Relaxed surfaces of Co3Si5 (C2/m)

Miller indices refer to the conventional cell with roughly a = 12.5 Å, b = 3.8 Å, c = 9.2 Å, beta = 119.5°. A slab's termination, or an adsorbate's site, needn't be the most stable one. Unless it was free, the lattice is the bulk crystal's, which may come from another functional.

A (111) slab (24 Co and 40 Si atoms), relaxed in r2SCAN with the first 26 atoms held:
64
Lattice="6.5378 0 0 -3.226 9.4354 0 0 0 25.6739" pbc="T T F"
Si 4.297 3.903 10.787
Si 1.178 1.905 10.912
Si 1.07 5.683 10.865
Si -2.168 7.557 10.881
Si 1.073 9.399 10.896
Co -0.018 0.061 11.628
Co 3.34 1.982 11.635
Co -0.103 3.75 11.643
Co 0.005 7.584 11.639
Co 3.255 5.672 11.651
Si 2.167 0.05 12.413
Si 2.059 3.828 12.367
Si -1.062 5.769 12.382
Si 2.179 7.611 12.397
Si 5.478 1.83 12.492
Co 4.337 3.822 13.182
Si 3.196 5.814 13.873
Si 6.495 0.033 13.967
Si 3.199 1.874 13.982
Si 0.078 3.816 13.998
Si -0.03 7.594 13.951
Co 2.131 0.06 14.725
Co 5.42 1.972 14.714
Co 2.24 3.893 14.721
Co -1.204 5.661 14.73
Co 2.154 7.583 14.737
Co 0.013 0.006 7.258
Si 5.426 1.919 7.635
Si 2.178 7.561 7.794
Si 2.191 0.007 7.856
Si 2.194 3.807 7.943
Si -1.074 5.659 7.946
Co 4.343 0.072 8.61
Co 1.019 1.923 8.627
Co 4.395 3.724 8.556
Co 1.128 5.716 8.561
Co -2.139 7.535 8.562
Si 3.172 1.904 9.268
Si 0.045 3.868 9.295
Si 3.298 5.69 9.3
Si 0.027 7.591 9.324
Si 3.329 9.37 9.414
Co 5.429 1.913 10.126
Si 4.307 0.075 15.515
Si 1.067 1.953 15.516
Si 0.957 5.732 15.456
Si -2.155 7.675 15.466
Si 4.376 3.747 15.604
Co 3.237 5.736 16.24
Si 2.107 0.061 17.039
Si 5.383 1.958 17.072
Si 2.109 3.767 17.087
Si -1.028 5.726 17.104
Si 2.118 7.701 17.08
Co 1.138 5.733 17.731
Co -2.227 7.558 17.737
Co 4.275 0.103 17.812
Co 1.017 1.932 17.804
Co 4.293 3.917 17.817
Si 6.487 0.048 18.445
Si -0.032 7.629 18.424
Si 3.215 1.978 18.471
Si -0.035 3.846 18.453
Si 3.231 5.753 18.683

A (010) slab (36 Co and 60 Si atoms), relaxed in r2SCAN:
96
Lattice="9.2525 0 0 3.0174 10.8493 0 0 0 23.5025" pbc="T T F"
Si 5.299 4.241 6.919
Si 6.971 6.608 6.919
Si 2.349 0.01 7.036
Co 4.626 0 7.023
Co 1.53 2.162 7.01
Si 8.488 2.243 6.983
Si 10.025 4.407 7.008
Si 2.245 6.443 7.008
Si 3.782 8.606 6.983
Co 10.74 8.688 7.01
Si 9.921 10.84 7.036
Co 0 0 7.078
Si 3.854 2.196 7.057
Co 7.626 4.359 7.075
Co 4.644 6.49 7.075
Si 8.416 8.653 7.057
Si 5.409 1.083 8.869
Si 0.846 1.193 8.868
Si 6.957 3.162 8.868
Si 2.306 3.271 8.858
Co 4.65 3.284 8.932
Si 3.746 5.444 8.875
Co 6.135 5.425 8.92
Si 8.524 5.406 8.875
Co 7.62 7.565 8.932
Si 9.963 7.578 8.858
Si 5.313 7.687 8.868
Si 11.424 9.656 8.868
Si 6.861 9.767 8.869
Co 7.79 1.04 8.977
Co 1.509 5.425 8.999
Co 4.48 9.809 8.977
Co 0 0 10.814
Si 2.397 0.007 10.805
Co 4.626 0 10.758
Co 1.502 2.165 10.776
Si 3.828 2.161 10.793
Si 8.439 2.287 10.809
Si 5.297 4.23 10.821
Co 7.595 4.4 10.812
Si 9.977 4.351 10.834
Co 4.675 6.449 10.812
Si 2.293 6.498 10.834
Si 6.973 6.62 10.821
Si 3.83 8.563 10.809
Si 8.441 8.688 10.793
Co 10.768 8.685 10.776
Si 9.873 10.842 10.805
Co 7.793 1.025 12.691
Si 5.411 1.073 12.669
Si 0.838 1.195 12.682
Si 6.948 3.138 12.693
Si 2.307 3.263 12.71
Co 4.633 3.26 12.726
Co 1.509 5.425 12.744
Si 3.738 5.417 12.697
Co 6.135 5.425 12.689
Si 8.532 5.432 12.697
Co 7.637 7.589 12.726
Si 9.963 7.586 12.71
Si 5.322 7.711 12.693
Si 11.432 9.654 12.682
Co 4.477 9.825 12.691
Si 6.859 9.776 12.669
Co 4.626 0 14.503
Co 7.598 4.384 14.526
Co 4.672 6.465 14.526
Co 0 0 14.583
Si 6.864 0.019 14.628
Co 1.485 2.14 14.571
Si 3.828 2.153 14.644
Si 8.431 2.263 14.635
Si 5.289 4.231 14.634
Si 9.979 4.342 14.633
Si 2.291 6.507 14.633
Si 6.981 6.618 14.634
Si 3.839 8.586 14.635
Si 8.441 8.696 14.644
Co 10.785 8.709 14.571
Si 5.406 10.83 14.628
Co 7.761 1.065 16.428
Si 2.281 3.228 16.445
Co 6.135 5.425 16.424
Si 9.989 7.621 16.445
Co 4.509 9.784 16.428
Si 5.362 1.018 16.494
Si 6.899 3.182 16.52
Co 4.605 3.263 16.493
Co 1.509 5.425 16.479
Si 3.786 5.415 16.466
Si 8.484 5.434 16.466
Co 7.665 7.586 16.493
Si 5.371 7.667 16.52
Si 6.907 9.831 16.494
Si 0.836 1.183 16.583
Si 11.434 9.666 16.583

A (20-1) slab (12 Co and 20 Si atoms), relaxed in r2SCAN with the first 13 atoms held:
32
Lattice="3.793 0 0 1.8965 8.1893 0 0 0 25.61" pbc="T T F"
Si 3.793 4.291 10.641
Co 1.896 5.631 10.926
Si 3.793 6.762 11.219
Co 0 0 11.556
Si 1.896 1.427 11.893
Co 3.793 2.558 12.186
Si 1.896 3.899 12.471
Si 1.896 6.394 13.139
Co 3.793 7.78 13.29
Si 3.793 0.904 13.801
Si 3.793 3.431 14.337
Co 1.896 4.724 14.62
Si 3.793 6.016 14.904
Si 3.793 5.258 7.106
Co 1.896 6.567 7.242
Si 3.793 7.902 7.627
Si 1.896 2.161 8.202
Co 3.793 3.479 8.49
Si 1.896 4.779 8.727
Si 1.896 7.328 9.296
Co 1.896 0.405 9.873
Si 3.793 1.795 9.945
Si 1.896 0.359 15.443
Co 3.793 1.663 15.878
Si 1.896 3.016 16.074
Si 1.896 5.557 16.776
Co 3.793 6.888 17.095
Si 1.896 8.092 17.534
Co 1.896 1.251 17.561
Si 3.793 2.438 18.151
Co 1.896 3.734 18.209
Si 3.793 5.009 18.36

A (10-1) slab (18 Co and 30 Si atoms), relaxed in r2SCAN with the first 18 atoms held:
48
Lattice="3.793 0 0 0 11.261 0 0 0 27.354" pbc="T T F"
Si 0 0.622 11.43
Si 1.896 6.371 11.467
Co 0 4.992 11.753
Si 0 9.427 12.228
Si 1.896 3.746 12.381
Co 1.896 8.181 12.855
Si 0 6.802 13.141
Si 1.896 1.289 13.179
Co 0 0.01 13.669
Si 1.896 10.162 14.039
Si 0 4.39 14.067
Co 1.896 3.151 14.533
Co 0 8.782 14.533
Si 0 1.913 14.999
Si 1.896 7.401 15.026
Co 0 6.293 15.397
Si 1.896 5.013 15.887
Si 0 10.762 15.924
Si 0 1.831 7.126
Co 1.896 0.574 7.371
Si 1.896 5.006 7.811
Si 0 10.542 7.879
Co 0 3.759 8.402
Si 1.896 2.41 8.653
Si 0 8.187 8.737
Co 1.896 6.893 9.219
Si 0 5.754 9.515
Si 1.896 11.251 9.574
Co 1.896 4.388 10.095
Co 0 10.037 10.116
Si 0 3.001 10.545
Si 1.896 8.795 10.529
Co 1.896 1.902 10.951
Co 1.896 9.375 16.21
Si 1.896 2.54 16.675
Si 0 8.122 16.844
Co 0 1.319 17.229
Si 1.896 11.246 17.555
Si 0 5.65 17.654
Co 1.896 4.384 18.142
Si 1.896 8.831 18.549
Si 0 3.237 18.705
Co 1.896 1.916 18.865
Co 0 7.563 18.977
Si 1.896 6.369 19.275
Si 0 0.788 19.578
Co 1.896 10.791 19.743
Si 0 9.506 20.102

A (111) slab (48 Co and 80 Si atoms), relaxed in r2SCAN:
128
Lattice="9.9717 0 0 4.2301 12.3724 0 0 0 26.3647" pbc="T T F"
Co 4.24 12.356 7.275
Si 2.182 0.444 7.638
Si 4.258 6.61 7.688
Si 8.58 1.686 7.799
Si 3.532 10.282 7.822
Si 5.008 2.902 7.924
Si 7.825 5.373 7.91
Si 10.701 7.847 7.925
Si 7.126 9.075 7.94
Si 9.931 11.566 7.938
Si 1.431 4.14 7.974
Co 4.218 0.836 8.55
Co 12.052 11.96 8.549
Co 0.782 2.051 8.63
Co 7.163 3.267 8.557
Co 3.606 4.621 8.638
Co 9.942 5.77 8.562
Co 6.341 7.019 8.556
Co 2.905 8.237 8.616
Co 9.273 9.475 8.575
Co 5.723 10.796 8.632
Si 6.431 1.23 9.297
Si 2.901 2.57 9.276
Si 9.281 3.699 9.334
Si 5.779 4.904 9.285
Si 12.034 6.2 9.267
Si 8.55 7.419 9.297
Si 5.022 8.762 9.268
Si 11.403 9.902 9.331
Si 7.879 11.091 9.302
Si 9.901 0.015 9.426
Co 2.173 0.43 10.137
Co 4.28 6.626 10.122
Si 4.413 0.861 10.77
Si 6.524 7.05 10.767
Si 10.679 2.15 10.903
Si 7.155 3.331 10.855
Si 3.547 4.453 10.912
Si 9.974 5.782 10.853
Si 12.789 8.331 10.897
Si 9.27 9.523 10.86
Si 5.671 10.638 10.91
Si 12.068 11.975 10.856
Co 0.051 0.002 11.633
Co 2.173 6.194 11.591
Co 6.423 1.274 11.658
Co 2.923 2.385 11.673
Co 9.283 3.718 11.668
Co 5.707 5.077 11.657
Co 8.537 7.458 11.651
Co 5.035 8.575 11.665
Co 11.403 9.913 11.658
Co 7.827 11.264 11.67
Si 8.609 1.658 12.418
Si 5.07 3.005 12.362
Si 1.464 4.131 12.394
Si 7.92 5.329 12.362
Si 10.725 7.843 12.381
Si 7.187 9.189 12.357
Si 3.576 10.305 12.409
Si 10.034 11.512 12.373
Si 2.072 0.409 12.494
Si 4.185 6.598 12.481
Co 4.33 0.849 13.186
Co 6.442 7.029 13.179
Si 6.586 1.28 13.884
Si 2.162 6.22 13.946
Si 8.7 7.469 13.871
Si 0.047 0.035 13.984
Si 2.852 2.549 14.002
Si 9.308 3.747 13.971
Si 5.702 4.873 14.003
Si 4.968 8.738 13.992
Si 11.426 9.945 13.956
Si 7.815 11.061 14.008
Co 2.235 0.42 14.714
Co 5.065 2.801 14.708
Co 1.489 4.16 14.696
Co 7.849 5.492 14.692
Co 4.349 6.604 14.706
Co 10.721 7.876 14.731
Co 7.174 8.986 14.695
Co 3.599 10.337 14.707
Co 9.966 11.675 14.7
Co 8.599 1.684 14.773
Si 0.797 2.096 15.512
Si 7.224 3.425 15.453
Si 3.617 4.547 15.51
Si 10.064 5.728 15.462
Si 2.934 8.276 15.508
Si 9.331 9.612 15.455
Si 5.732 10.727 15.504
Si 12.185 11.919 15.468
Si 4.248 0.828 15.597
Si 6.359 7.017 15.594
Co 6.492 1.252 16.242
Co 8.598 7.448 16.227
Si 10.843 7.862 16.939
Si 1.49 4.178 17.031
Si 3.598 10.348 17.034
Si 2.222 0.458 17.067
Si 8.71 1.677 17.098
Si 4.993 2.974 17.08
Si 7.871 5.307 17.089
Si 4.34 6.647 17.068
Si 7.123 9.16 17.062
Si 9.98 11.488 17.096
Co 7.166 3.256 17.727
Co 9.99 5.827 17.735
Co 9.279 9.454 17.732
Co 12.097 12.014 17.749
Co 4.43 0.859 17.808
Co 0.829 2.108 17.803
Co 3.609 4.611 17.808
Co 6.554 7.042 17.815
Co 2.95 8.291 17.816
Co 5.729 10.775 17.79
Si 0.07 0.03 18.439
Si 9.341 3.737 18.391
Si 5.764 4.976 18.44
Si 5.071 8.684 18.427
Si 7.876 11.175 18.425
Si 2.947 2.505 18.455
Si 11.47 9.968 18.543
Si 2.192 6.192 18.566
Si 6.513 1.267 18.677
Si 8.59 7.434 18.727
Co 10.761 7.894 19.089
